Relaxed point defects in Pr3NbO4Cl6 (P63/m)

Each is one defect in a periodic cell, named by the atoms that it adds and removes. Nearby atoms may have rearranged, and its site needn't be the most stable one. Unless it was free, the lattice is the bulk crystal's, which may come from another functional.

O in place of one Pr atom (Cl36Nb6O25Pr17, charge +2, atomic moments summing to 0.8 μB), loosely relaxed in r2SCAN:
84
Lattice="0 0 11.9356 12.83 0 0 6.415 11.1111 0" pbc="T T T"
O 5.667 1.418 0.507
Cl 7.385 0.989 0.673
O 13.481 5.747 0.837
O 6.227 4.036 0.934
Pr 9.706 3.356 1.025
Cl 3.228 4.155 1.036
Cl 8.414 6.199 1.016
Pr 5.374 6.581 0.998
O 10.914 7.757 0.959
Cl 16.854 9.51 0.98
Cl 8.792 10.065 1.007
Cl 12.613 2.859 1.062
Nb 12.774 7.504 1.057
O 13.914 9.019 1.091
O 8.158 3.417 2.832
Cl 10.095 1.204 2.944
Nb 6.278 3.717 2.871
Pr 13.934 4.809 2.897
Cl 6.652 8.365 2.931
Cl 15.946 7.011 2.994
O 12.923 7.147 2.983
Pr 9.594 8.126 2.958
Cl 11.728 10.227 3.023
Cl 2.044 1.699 3.071
O 5.652 5.495 3.115
Pr 14.873 9.814 3.056
O 5.166 2.29 3.179
Cl 10.938 4.748 3.239
Cl 13.176 1.545 4.107
O 10.925 7.71 4.852
Cl 17.036 9.524 4.935
Cl 7.514 0.746 5.016
Pr 4.398 1.101 4.982
Pr 9.097 3.234 5.003
Cl 3.309 4.174 4.98
Cl 8.351 6.247 5.01
Pr 5.32 6.737 5.045
O 14.003 8.791 5.043
Cl 8.901 10.013 4.994
O 6.665 3.734 5.059
O 13.468 5.547 5.09
Nb 12.771 7.351 5.075
Cl 10.408 1.262 6.728
Cl 2.247 1.648 6.933
O 5.214 2.175 6.892
Cl 11.014 4.612 6.866
Cl 6.673 8.451 6.896
Pr 15.009 9.914 6.932
Nb 6.354 3.694 6.971
Pr 14.043 4.379 7.048
Cl 15.909 7.008 6.975
O 12.481 7.33 6.974
Pr 9.825 7.977 6.976
Cl 11.679 10.298 7.022
O 5.681 5.464 7.089
O 8.208 3.432 7.246
O 14.029 8.804 8.74
O 13.503 5.636 8.95
Cl 8.309 6.266 8.906
Pr 5.366 6.982 8.92
Cl 8.877 10.002 8.861
Cl 7.758 0.747 8.953
Pr 4.463 1.283 8.976
Cl 12.704 2.6 9.032
Pr 9.752 3.015 8.979
Cl 3.299 4.136 9
Nb 12.788 7.397 9.027
Cl 16.998 9.647 8.989
O 6.073 3.31 9.097
O 10.904 7.645 9.061
Cl 11.68 10.226 10.688
O 5.848 5.611 10.766
Cl 2.22 1.591 10.872
O 8.343 3.61 10.903
Nb 6.498 3.856 10.89
Cl 11.003 4.96 10.861
Cl 16.003 6.945 10.913
O 13.054 7.62 10.94
Pr 9.544 8.14 10.92
Pr 14.73 9.603 10.869
Pr 13.979 4.368 10.951
Cl 6.645 8.469 11.053
Cl 10.238 1.218 11.175
O 5.481 2.04 11.198

O in place of one Pr atom (Cl36Nb6O25Pr17, charge -2, atomic moments summing to 0.8 μB), loosely relaxed in r2SCAN:
84
Lattice="0 0 11.9356 12.83 0 0 6.415 11.1111 0" pbc="T T T"
O 14.011 8.905 0.87
Cl 8.867 9.845 0.905
Cl 7.724 0.819 0.964
Cl 12.599 2.682 0.97
Cl 3.336 4.18 0.955
O 13.523 5.617 1.018
Cl 8.43 6.238 1.016
Cl 16.934 9.523 1.032
Pr 9.688 3.091 1.063
O 6.46 4.128 1.095
Pr 5.381 6.549 1.07
Nb 12.865 7.395 1.08
O 10.998 7.674 1.071
O 8.334 3.386 2.914
Pr 13.977 4.247 2.977
Cl 10.955 4.939 2.982
Cl 15.949 6.982 2.979
O 13.035 7.65 2.995
Pr 9.624 8.098 2.95
Cl 6.628 8.374 2.965
Pr 14.724 9.742 2.972
Cl 10.342 1.176 3.078
Cl 2.154 1.622 3.078
O 5.295 2.319 3.126
Nb 6.44 3.729 3.093
Cl 11.657 10.295 3.079
O 5.654 5.481 3.187
Pr 4.247 1.217 4.84
O 13.554 5.671 4.823
Cl 8.33 6.237 4.918
O 10.972 7.688 4.949
Cl 16.99 9.541 4.94
Cl 7.613 0.742 5.012
Pr 9.357 3.164 5.003
Pr 5.275 6.817 5.01
Nb 12.848 7.419 5.04
Cl 8.829 9.934 4.998
Cl 12.515 2.855 5.06
O 6.775 3.675 5.06
Cl 3.31 4.157 5.052
O 14.044 8.896 5.125
Cl 2.115 1.557 6.837
Pr 13.822 4.616 6.934
Cl 10.793 4.974 6.943
O 5.694 5.418 6.877
Pr 9.642 7.909 6.924
Cl 11.575 10.234 6.909
Cl 10.358 1.169 6.961
O 5.183 2.178 6.963
Cl 15.958 7.005 7.009
O 12.894 7.126 6.962
Cl 6.655 8.312 7.011
Pr 15.028 9.934 6.993
O 8.282 3.344 7.121
Nb 6.384 3.644 7.069
Pr 3.994 1.025 8.776
Cl 3.289 4.108 8.845
O 10.962 7.678 8.849
Cl 12.533 2.832 8.865
Pr 5.378 6.527 8.949
O 14.045 8.884 8.895
Cl 8.759 9.847 8.906
Cl 7.66 0.827 8.957
Pr 9.611 3.152 8.99
O 6.374 3.881 9.015
O 13.55 5.655 9.043
Cl 8.384 6.158 8.988
Nb 12.836 7.422 9.04
Cl 17.045 9.517 8.968
O 5.274 2.078 10.579
Cl 11.64 10.255 10.651
Cl 2.179 1.661 10.769
Cl 10.386 1.163 10.905
Pr 13.985 4.331 10.95
Cl 15.942 6.949 10.913
Cl 6.614 8.233 10.939
Pr 14.953 9.896 10.921
O 8.268 3.444 11.01
Cl 10.924 4.913 10.974
O 5.698 5.42 10.962
O 12.707 7.416 10.952
Pr 9.801 7.993 10.964
Nb 6.421 3.692 11.125
O 5.258 2.015 11.914

O in place of one Nb atom (Cl36Nb5O25Pr18, charge +1), loosely relaxed in r2SCAN:
84
Lattice="0 0 11.9356 12.83 0 0 6.415 11.1111 0" pbc="T T T"
Cl 9.012 10.27 0.497
Cl 12.634 2.995 0.884
Cl 17.002 9.466 0.902
Pr 4.549 1.454 1.01
Pr 9.651 3.105 1.024
O 6.235 3.42 0.998
Cl 3.189 4.298 0.96
Cl 8.487 5.997 1.035
Pr 5.335 6.723 0.984
O 9.634 8.768 0.965
Cl 7.661 0.623 1.063
O 13.666 6.114 1.344
O 13.894 8.493 1.408
O 12.978 7.482 1.497
O 12.304 7.464 2.828
Cl 10.531 1.136 2.922
Cl 2.258 1.608 2.865
Nb 6.455 3.658 2.937
O 5.8 5.443 2.855
Cl 6.736 8.311 2.933
Cl 11.435 10.373 2.937
O 8.318 3.318 3.013
Pr 13.948 4.355 3.045
Pr 15.191 9.895 3.048
Cl 10.948 4.843 3.052
Cl 16.091 7.01 3.116
Pr 9.704 7.859 3.086
O 5.251 2.215 3.16
O 14.062 8.885 4.734
Cl 8.808 9.912 4.923
Cl 7.721 0.771 4.973
Pr 4.2 1.166 4.975
Cl 12.663 2.675 4.986
Pr 9.721 3.022 4.993
Cl 3.271 4.048 5
O 6.311 3.976 4.967
O 13.542 5.674 4.951
Cl 8.392 6.125 4.999
Pr 5.448 6.474 4.979
O 11.007 7.669 5.022
Nb 12.892 7.438 5.058
Cl 17.072 9.587 5.087
O 8.3 3.377 6.825
O 5.213 2.201 6.95
Nb 6.414 3.662 6.889
Cl 16.024 6.937 6.904
O 13.104 7.716 6.887
Pr 9.565 7.999 6.905
Cl 6.646 8.312 6.928
Pr 14.845 9.694 6.915
Cl 11.578 10.311 6.905
Cl 2.181 1.515 7.03
Pr 13.96 4.276 7.014
Cl 10.972 4.896 6.954
Cl 10.419 1.203 7.067
O 5.715 5.414 7.109
O 10.96 7.693 8.72
O 13.607 5.757 8.776
Cl 7.624 0.73 8.864
Pr 9.389 3.129 8.921
O 6.701 3.621 8.939
Cl 8.327 6.155 8.878
Cl 17.012 9.516 8.929
Pr 4.292 1.158 8.955
Cl 3.319 4.108 9.042
Pr 5.302 6.759 8.971
Nb 12.831 7.465 9.012
O 14.071 8.908 9.018
Cl 8.897 9.887 8.967
Cl 12.683 2.914 9.147
O 5.283 2.154 10.814
O 12.637 7.161 10.836
Pr 9.787 7.796 10.758
Cl 10.326 1.144 10.913
Nb 6.439 3.661 10.857
Cl 10.772 4.953 10.892
O 5.732 5.426 10.95
Cl 15.904 7.047 10.927
Pr 14.926 9.908 10.885
Cl 11.806 10.198 10.903
Pr 13.732 4.965 11.004
Cl 6.773 8.29 10.975
Cl 2.356 1.497 11.078
O 8.291 3.357 11.07

O in place of one Nb atom (Cl36Nb5O25Pr18, charge +3, atomic moments summing to 1.7 μB), loosely relaxed in r2SCAN:
84
Lattice="0 0 11.9356 12.83 0 0 6.415 11.1111 0" pbc="T T T"
Cl 8.924 10.346 0.499
O 13.233 3.931 0.848
Cl 16.947 9.549 0.853
Pr 4.561 1.424 1.022
Pr 9.473 3.248 0.969
O 6.302 3.43 1.013
Cl 3.281 4.55 1.035
Cl 8.332 6.095 0.99
Pr 5.315 6.793 0.998
O 9.504 8.837 0.969
Cl 7.572 0.643 1.085
Cl 12.358 2.574 1.191
O 13.844 8.673 1.432
O 13.326 7.441 1.489
O 13.241 6.887 2.752
Cl 10.383 1.267 2.941
Cl 2.246 1.629 2.867
O 8.28 3.469 2.904
Cl 6.687 8.487 2.909
Cl 11.409 10.288 2.935
Cl 10.889 5 2.962
O 5.765 5.493 3.025
O 5.191 2.247 3.141
Nb 6.398 3.72 3.072
Pr 13.903 4.309 3.106
Cl 16.113 7.176 3.07
Pr 9.505 7.945 3.102
Pr 15.241 9.982 3.07
O 14.049 8.896 4.723
Pr 9.384 3.262 4.947
O 11.041 7.675 4.868
Cl 7.753 0.768 5.014
Pr 4.19 1.186 4.978
Cl 12.503 2.687 4.997
O 6.75 3.6 4.988
Cl 3.316 4.086 4.988
O 13.554 5.648 5.021
Cl 8.326 6.187 5.033
Pr 5.379 6.886 5.005
Cl 8.802 9.899 5.037
Nb 12.909 7.429 5.065
Cl 17.094 9.661 5.142
O 5.744 5.36 6.771
O 5.214 2.193 6.949
Pr 13.931 4.222 6.934
Cl 10.956 4.963 6.906
O 13.007 7.737 6.886
Pr 9.738 7.952 6.928
Pr 14.709 9.73 6.903
Cl 11.613 10.322 6.909
Cl 2.172 1.516 7.01
Nb 6.456 3.617 7
Cl 16.074 7.055 7.008
O 8.362 3.325 7.078
Cl 6.687 8.291 7.108
Cl 10.574 1.027 7.286
O 13.569 5.73 8.641
Cl 8.423 6.07 8.842
Cl 16.95 9.97 8.755
Cl 7.576 0.857 8.904
Pr 4.299 1.156 8.95
O 6.316 3.94 8.947
Cl 3.302 4.097 8.93
Pr 5.467 6.353 8.897
O 10.987 7.674 8.906
Cl 8.915 9.931 8.899
Pr 9.693 3.207 9.006
O 14.043 8.959 8.991
Nb 12.874 7.441 9.073
Cl 12.658 2.887 9.173
Cl 16.105 7.192 10.693
O 5.271 2.154 10.818
Pr 14.046 4.883 10.797
Pr 9.526 7.892 10.757
Cl 6.655 8.306 10.801
O 8.273 3.455 10.892
O 13.097 7.081 10.862
Pr 14.813 9.973 10.885
Cl 11.768 10.167 10.93
Cl 10.265 1.2 11.005
Nb 6.4 3.669 10.985
Cl 10.89 5.044 11.037
Cl 2.318 1.668 11.116
O 5.71 5.425 11.071

O in place of one Nb atom (Cl36Nb5O25Pr18, charge -1), loosely relaxed in r2SCAN:
84
Lattice="0 0 11.9356 12.83 0 0 6.415 11.1111 0" pbc="T T T"
Cl 12.695 3.082 0.925
O 10.661 7.778 0.95
Cl 16.788 9.461 0.881
Cl 7.593 0.551 0.979
Pr 4.245 1.164 1
Pr 9.703 3.171 0.966
O 6.21 3.876 0.986
Cl 3.211 4.208 0.987
Cl 8.253 6.032 0.995
Pr 5.382 6.431 1.007
Cl 8.746 10.137 0.962
O 14.06 6.067 1.094
O 13.894 8.469 1.357
O 13.194 7.248 1.519
O 8.265 3.311 2.823
Pr 9.61 8.018 2.791
Nb 6.396 3.651 2.898
O 13.092 6.928 2.933
Cl 6.592 8.333 2.864
Cl 10.382 1.19 2.962
Cl 2.187 1.658 2.971
O 5.203 2.185 3.008
Pr 13.93 4.56 3.049
Cl 10.841 4.902 3.034
Cl 11.613 10.295 2.985
O 5.726 5.411 3.145
Cl 16.099 7.049 3.121
Pr 15.059 9.883 3.058
O 10.972 7.735 4.731
Pr 4.202 1.168 4.94
Cl 12.577 2.762 4.909
Cl 7.658 0.765 4.952
Pr 9.344 3.193 4.964
O 6.74 3.63 4.962
Cl 3.313 4.124 4.986
Cl 8.345 6.228 5.023
Pr 5.399 6.829 5.005
O 14.031 8.897 4.958
Cl 17.097 9.634 5.015
Cl 8.884 9.974 5.013
O 13.503 5.695 5.087
Nb 12.792 7.464 5.082
O 5.183 2.231 6.811
Cl 10.367 1.207 6.945
Nb 6.414 3.673 6.877
Pr 13.895 4.216 6.931
Cl 10.876 4.872 6.921
O 5.722 5.441 6.949
Cl 15.955 7.087 6.929
O 12.425 7.544 6.903
Pr 9.837 7.991 6.928
Cl 11.673 10.404 6.933
Cl 2.225 1.574 7.01
Cl 6.679 8.428 7.004
Pr 14.991 9.964 6.986
O 8.275 3.364 7.107
O 13.458 5.674 8.703
O 13.918 8.918 8.765
O 6.216 3.423 8.936
Cl 3.254 4.202 8.917
Cl 8.29 6.111 8.889
Pr 5.362 6.79 8.916
Cl 8.988 9.979 8.862
Pr 4.453 1.376 8.951
Pr 9.665 3.112 9.001
Nb 12.753 7.419 8.981
O 10.885 7.659 9.042
Cl 7.689 0.743 9.063
Cl 12.607 2.822 9.061
Cl 16.887 9.543 9.081
Nb 6.41 3.645 10.85
O 5.736 5.415 10.807
O 13.187 7.339 10.8
Cl 2.335 1.646 10.864
Pr 13.876 4.874 10.894
Cl 10.895 5.051 10.912
Cl 16.068 6.913 10.878
Cl 11.647 10.256 10.917
Cl 10.454 1.271 11.01
O 8.283 3.411 10.966
Pr 9.585 8 11.037
Cl 6.597 8.309 11.018
Pr 14.542 9.41 10.992
O 5.274 2.134 11.067

O in place of one Nb atom (Cl36Nb5O25Pr18, charge -3), loosely relaxed in r2SCAN:
84
Lattice="0 0 11.9356 12.83 0 0 6.415 11.1111 0" pbc="T T T"
O 13.19 7.095 0.846
O 13.968 5.867 0.918
O 14.118 8.206 0.915
Cl 16.752 9.409 0.941
Cl 7.559 0.459 1.011
Pr 4.473 1.417 1.02
Pr 9.751 3.239 1.013
O 6.287 3.354 0.984
Cl 3.365 4.203 1.031
Cl 8.202 6.051 0.965
Pr 5.283 6.777 0.951
Cl 8.845 10.111 0.97
Cl 12.716 3.026 1.112
O 10.716 7.703 1.148
O 5.787 5.407 2.827
Cl 10.422 1.269 2.864
Nb 6.469 3.65 2.912
Pr 9.529 8.035 2.864
Cl 2.354 1.636 2.955
O 8.339 3.432 2.992
Cl 10.92 5.038 3.049
Cl 6.556 8.325 3.008
Pr 14.561 9.332 2.954
Cl 11.625 10.281 3.005
O 5.298 2.17 3.136
Pr 13.893 4.915 3.076
Cl 16.174 6.89 3.132
O 13.343 7.281 3.268
O 10.868 7.74 4.786
Cl 16.847 9.642 4.762
Cl 12.637 2.775 4.88
Pr 9.715 3.06 4.935
Cl 7.623 0.873 4.956
Pr 4.264 1.184 4.982
O 6.309 3.958 4.973
Cl 3.254 4.119 5.026
Cl 8.392 6.134 5.034
Pr 5.489 6.405 4.994
Cl 8.876 10.025 5.022
Nb 12.718 7.447 5.051
O 13.851 8.985 5.215
O 13.422 5.653 5.286
O 8.313 3.328 6.837
Cl 6.581 8.371 6.831
Nb 6.446 3.655 6.919
Cl 16.058 7.042 6.882
Pr 15.087 9.987 6.91
Cl 10.451 1.203 7.021
Cl 2.152 1.564 6.951
O 5.2 2.233 6.973
Pr 13.866 4.255 7.031
Cl 10.878 4.795 7.03
O 12.257 7.502 6.97
Pr 9.81 7.961 6.957
Cl 11.59 10.407 7.018
O 5.753 5.406 7.145
O 14.07 8.791 8.608
Pr 4.178 1.239 8.937
Cl 3.338 4.101 8.889
O 13.527 5.656 8.942
Cl 8.285 6.2 8.937
Pr 5.392 6.899 8.936
Nb 12.746 7.412 8.892
Cl 8.87 9.977 8.928
Cl 7.659 0.714 9
Pr 9.376 3.166 8.992
O 6.755 3.569 8.953
O 10.813 7.576 8.976
Cl 12.597 2.745 9.058
Cl 16.978 9.574 9.08
Cl 15.952 6.879 10.738
O 12.69 8.003 10.654
O 5.176 2.283 10.805
Nb 6.436 3.697 10.884
Pr 14.007 4.467 10.942
Cl 10.989 5.019 10.944
O 5.711 5.437 10.904
Pr 14.511 9.468 10.873
Cl 11.517 10.518 10.947
Cl 10.388 1.335 11
Cl 2.237 1.697 11.013
Cl 6.649 8.389 11.007
O 8.318 3.464 11.09
Pr 9.951 8.025 11.12

O in place of one Nb atom (Cl36Nb5O25Pr18, charge +2, atomic moments summing to 0.9 μB), loosely relaxed in r2SCAN:
84
Lattice="0 0 11.9356 12.83 0 0 6.415 11.1111 0" pbc="T T T"
Cl 8.93 10.355 0.498
O 13.202 3.928 0.857
Cl 16.98 9.534 0.911
Pr 4.529 1.373 1.031
Pr 9.321 3.217 0.99
O 6.494 3.5 1.008
Cl 3.332 4.43 1.017
Cl 8.378 6.091 0.982
Pr 5.316 6.785 0.982
O 9.502 8.844 0.967
Cl 7.59 0.629 1.088
Cl 12.305 2.594 1.244
O 13.894 8.699 1.399
O 13.364 7.47 1.464
O 13.239 6.951 2.729
Cl 10.408 1.23 2.926
Cl 2.257 1.641 2.875
O 5.789 5.5 2.867
Cl 11.439 10.254 2.921
Cl 10.898 4.995 2.957
Cl 6.692 8.409 2.981
O 5.243 2.228 3.108
O 8.286 3.417 3.093
Nb 6.417 3.726 3.093
Pr 13.949 4.392 3.07
Cl 16.116 7.109 3.093
Pr 9.503 7.929 3.101
Pr 15.239 9.968 3.116
O 14.063 8.936 4.802
Cl 12.617 2.713 4.935
O 11.043 7.703 4.856
Cl 7.669 0.834 4.979
Pr 4.232 1.165 4.96
Pr 9.652 3.159 5.018
O 6.335 4.003 4.999
Cl 3.307 4.1 4.964
O 13.542 5.682 5.002
Pr 5.439 6.548 5.008
Cl 8.834 9.929 5.013
Cl 8.396 6.151 5.05
Nb 12.907 7.466 5.102
Cl 17.096 9.634 5.133
O 5.226 2.208 6.839
Pr 13.971 4.258 6.921
Cl 10.978 4.966 6.929
Cl 15.984 7.004 6.897
O 12.921 7.698 6.915
Pr 9.739 7.975 6.926
Cl 6.707 8.325 6.95
Cl 11.639 10.339 6.923
Cl 10.404 1.229 6.999
Cl 2.24 1.549 7.015
O 8.29 3.441 6.955
Nb 6.406 3.688 7.042
Pr 14.857 9.799 6.952
O 5.701 5.459 7.087
O 13.574 5.72 8.647
Cl 7.633 0.796 8.897
Pr 4.44 1.305 8.934
Pr 9.643 3.162 8.932
Cl 3.313 4.147 8.936
Cl 8.318 6.107 8.861
Pr 5.305 6.821 8.933
O 10.969 7.648 8.894
Cl 16.989 9.585 8.935
Cl 8.955 9.934 8.895
O 6.292 3.533 8.96
O 14.048 8.916 8.993
Cl 12.642 2.841 9.072
Nb 12.858 7.423 9.088
Pr 9.564 7.874 10.749
O 8.261 3.468 10.842
Pr 13.983 4.794 10.773
O 5.247 2.187 10.938
O 5.731 5.49 10.931
O 12.996 7.014 10.874
Cl 15.959 7.075 10.913
Cl 6.712 8.395 10.92
Pr 14.882 9.91 10.896
Cl 11.789 10.175 10.918
Cl 10.249 1.194 10.979
Nb 6.395 3.716 10.98
Cl 10.857 4.94 10.996
Cl 2.314 1.661 11.074

O in place of one Nb atom (Cl36Nb5O25Pr18, charge -2, atomic moments summing to 0.9 μB), loosely relaxed in r2SCAN:
84
Lattice="0 0 11.9356 12.83 0 0 6.415 11.1111 0" pbc="T T T"
O 13.181 7.182 0.748
O 13.787 5.966 0.92
O 14.075 8.2 0.948
Cl 16.708 9.405 0.94
Cl 7.575 0.455 1.015
Pr 4.485 1.412 1.022
Pr 9.738 3.221 1.014
O 6.253 3.381 0.985
Cl 3.281 4.241 1.027
Cl 8.226 6.09 0.957
Pr 5.289 6.78 0.958
Cl 8.886 10.071 0.969
Cl 12.719 3.034 1.12
O 10.827 7.697 1.143
O 5.78 5.424 2.835
Cl 10.44 1.253 2.868
Cl 2.347 1.607 2.932
Nb 6.451 3.658 2.903
Pr 9.577 8.023 2.859
O 8.323 3.418 2.978
Cl 10.911 5.025 3.042
Cl 6.583 8.331 2.997
Pr 14.583 9.396 3.022
Cl 11.657 10.283 3.023
O 5.279 2.183 3.144
Pr 13.888 4.89 3.119
Cl 16.119 6.878 3.123
O 13.301 7.288 3.242
O 10.887 7.734 4.795
Cl 16.88 9.605 4.759
Cl 7.663 0.838 4.933
Cl 12.644 2.784 4.869
Pr 9.7 3.064 4.93
Pr 4.243 1.174 4.982
O 6.308 3.96 4.969
Cl 3.247 4.118 5.026
Cl 8.389 6.142 5.032
Pr 5.484 6.438 4.998
Nb 12.736 7.443 5.044
Cl 8.89 10.007 5.013
O 13.893 8.963 5.219
O 13.441 5.649 5.276
O 8.296 3.313 6.833
Nb 6.43 3.664 6.896
Cl 16.059 7.045 6.902
Cl 6.602 8.366 6.859
Pr 15.12 9.999 6.912
Cl 10.454 1.215 7.029
Cl 2.145 1.548 6.959
O 5.19 2.237 6.968
Pr 13.874 4.239 7.033
Cl 10.886 4.787 7.027
O 12.29 7.488 6.975
Pr 9.829 7.957 6.967
Cl 11.594 10.398 6.993
O 5.748 5.419 7.142
O 14.081 8.815 8.607
Pr 4.193 1.22 8.936
Cl 3.315 4.084 8.902
O 13.523 5.642 8.946
Pr 5.378 6.885 8.947
Nb 12.776 7.411 8.887
Cl 8.915 9.965 8.947
Cl 7.644 0.728 8.983
Pr 9.351 3.185 8.992
O 6.738 3.59 8.951
Cl 8.294 6.201 8.958
O 10.849 7.581 8.997
Cl 12.617 2.716 9.056
Cl 16.978 9.569 9.095
O 12.751 8.013 10.658
O 5.163 2.29 10.806
Cl 15.899 6.877 10.777
Pr 14.535 9.546 10.821
Nb 6.422 3.704 10.868
Pr 13.98 4.381 10.896
Cl 10.982 4.999 10.949
O 5.7 5.446 10.916
Cl 10.364 1.317 10.988
Cl 2.234 1.666 11.025
Cl 6.628 8.41 11.01
Cl 11.556 10.509 10.958
O 8.3 3.454 11.105
Pr 9.965 8.003 11.123

Cl in place of one O atom (Cl37Nb6O23Pr18, charge +1), loosely relaxed in r2SCAN:
84
Lattice="0 0 11.9356 12.83 0 0 6.415 11.1111 0" pbc="T T T"
Cl 7.609 0.742 0.99
Pr 4.311 1.238 0.992
Cl 12.626 2.678 0.989
Pr 9.56 3.095 0.988
O 6.571 3.753 0.988
Cl 3.392 4.065 0.992
O 13.776 5.53 0.992
Cl 8.208 6.377 0.985
Pr 5.325 6.709 0.988
Cl 10.893 7.585 0.984
O 14.271 8.88 0.996
Cl 17.091 9.534 0.992
Cl 8.727 10.05 0.992
Nb 13.244 7.321 1.081
O 5.262 2.229 2.926
O 12.964 7.36 2.94
Cl 10.37 1.111 2.984
Cl 2.253 1.576 3.044
O 8.339 3.411 3.006
Nb 6.455 3.717 2.967
Pr 13.911 4.292 3.024
Cl 10.95 4.832 2.96
O 5.758 5.492 2.984
Cl 15.961 6.976 2.959
Pr 15.006 9.879 3.022
Cl 11.519 10.3 2.977
Cl 6.498 8.476 3.092
Pr 9.296 8.226 3.169
O 10.92 7.705 4.801
Cl 7.595 0.791 4.923
Cl 3.324 4.163 4.94
Pr 4.431 1.315 4.955
Cl 12.58 2.687 5.026
Pr 9.613 3.11 4.966
O 6.407 3.673 4.964
O 13.491 5.633 4.986
Cl 8.319 6.218 5.005
Pr 5.276 6.677 5.003
Nb 12.786 7.398 5.036
O 13.981 8.867 4.966
Cl 16.95 9.502 5.046
Cl 8.869 10.029 5.194
O 5.289 2.204 6.946
Cl 10.295 1.107 6.955
Cl 2.328 1.699 6.961
O 8.34 3.43 6.963
Nb 6.457 3.702 6.954
Pr 13.928 4.371 6.962
Cl 10.908 4.915 6.957
O 5.681 5.438 6.963
Cl 15.812 6.943 6.951
O 12.53 7.454 6.97
Pr 9.933 7.909 6.964
Cl 6.57 8.319 6.954
Pr 14.819 9.877 6.96
Cl 11.705 10.353 6.958
Cl 8.863 10.033 8.716
Cl 12.584 2.684 8.894
Pr 9.623 3.103 8.95
O 6.385 3.64 8.949
O 13.484 5.635 8.929
Cl 8.309 6.216 8.915
Pr 5.269 6.69 8.91
O 13.975 8.866 8.944
Cl 16.946 9.505 8.87
Cl 7.599 0.787 8.996
Pr 4.452 1.34 8.959
Cl 3.32 4.17 8.976
Nb 12.79 7.396 9.097
O 10.907 7.706 9.112
Pr 9.282 8.238 10.741
Cl 6.489 8.484 10.826
Cl 10.368 1.106 10.934
Cl 2.261 1.579 10.868
O 8.34 3.414 10.903
Nb 6.456 3.718 10.942
Pr 13.918 4.292 10.901
Cl 10.955 4.831 10.949
O 5.758 5.492 10.924
Cl 15.959 6.976 10.946
Pr 15.002 9.87 10.903
Cl 11.516 10.305 10.929
O 5.264 2.229 11.001
O 12.954 7.372 11.018

Cl in place of one Pr atom (Cl37Nb6O24Pr17, charge +2, atomic moments summing to 1.7 μB), loosely relaxed in r2SCAN:
84
Lattice="0 0 11.9356 12.83 0 0 6.415 11.1111 0" pbc="T T T"
Cl 4.193 1.681 0.394
Nb 12.792 7.527 0.946
Cl 7.701 0.856 1.024
Cl 12.603 2.91 1.042
O 6.292 3.725 0.979
Cl 3.197 4.193 0.965
O 13.595 5.787 0.977
Cl 8.377 6.196 1.014
Pr 5.375 6.786 1.043
O 10.91 7.833 1.023
O 14.007 8.948 0.998
Cl 17.049 9.544 0.967
Pr 9.598 3.124 1.072
Cl 8.646 10.042 1.135
Cl 2.515 1.169 2.451
O 5.68 5.475 2.916
Cl 10.463 1.163 2.998
Nb 6.417 3.683 2.959
Pr 13.796 4.729 3.017
Cl 10.838 4.949 3.046
Cl 15.956 7.023 3.016
O 12.797 7.168 2.973
Pr 9.642 7.997 3.032
Pr 15.011 9.988 3.006
O 8.29 3.377 3.086
Cl 6.624 8.326 3.099
Cl 11.733 10.14 3.105
O 5.381 2.22 3.255
Pr 4.292 1.05 4.845
Cl 12.728 2.747 4.85
Cl 3.189 3.978 4.772
O 14.009 8.903 4.844
Nb 12.79 7.469 4.904
Pr 9.728 3.067 5.039
O 6.277 4.098 5.021
Cl 8.392 6.175 5.031
Pr 5.391 6.497 5.004
Cl 8.803 9.958 4.951
Cl 7.808 0.797 5.137
O 13.509 5.716 5.128
O 10.918 7.699 5.056
Cl 16.941 9.556 5.112
O 5.223 2.183 6.806
Cl 2.284 1.543 6.932
O 8.239 3.436 6.877
Nb 6.36 3.709 6.891
Pr 14.034 4.32 6.892
Cl 6.656 8.386 6.928
Cl 11.621 10.28 6.904
Cl 15.952 6.834 6.974
O 12.996 7.658 6.959
Pr 9.56 8.017 6.962
Pr 14.76 9.588 6.962
Cl 11.017 4.826 7.08
O 5.691 5.447 7.22
Cl 10.717 1.479 7.307
Cl 7.615 0.687 8.828
Pr 4.496 1.218 8.782
O 13.473 5.576 8.833
Nb 12.809 7.382 8.87
O 10.93 7.685 8.873
Cl 16.972 9.581 8.919
Pr 9.235 3.201 8.954
O 6.416 3.356 9.039
Cl 3.25 3.998 9.049
Cl 8.314 6.171 8.952
Pr 5.335 6.944 8.976
Cl 8.94 10.025 8.974
O 14.034 8.798 9.12
Cl 13.023 1.879 9.354
Cl 1.706 1.595 10.688
Cl 10.906 4.787 10.808
Cl 11.708 10.265 10.825
Cl 10.259 1.258 10.904
O 5.799 5.559 10.88
O 12.686 7.214 10.938
Pr 9.781 7.998 10.903
O 4.984 2.217 11.005
Nb 6.398 3.796 10.977
Pr 13.834 4.689 10.963
Cl 15.943 6.993 10.951
Cl 6.794 8.448 10.987
Pr 14.948 9.967 10.97
O 8.245 3.574 11.067
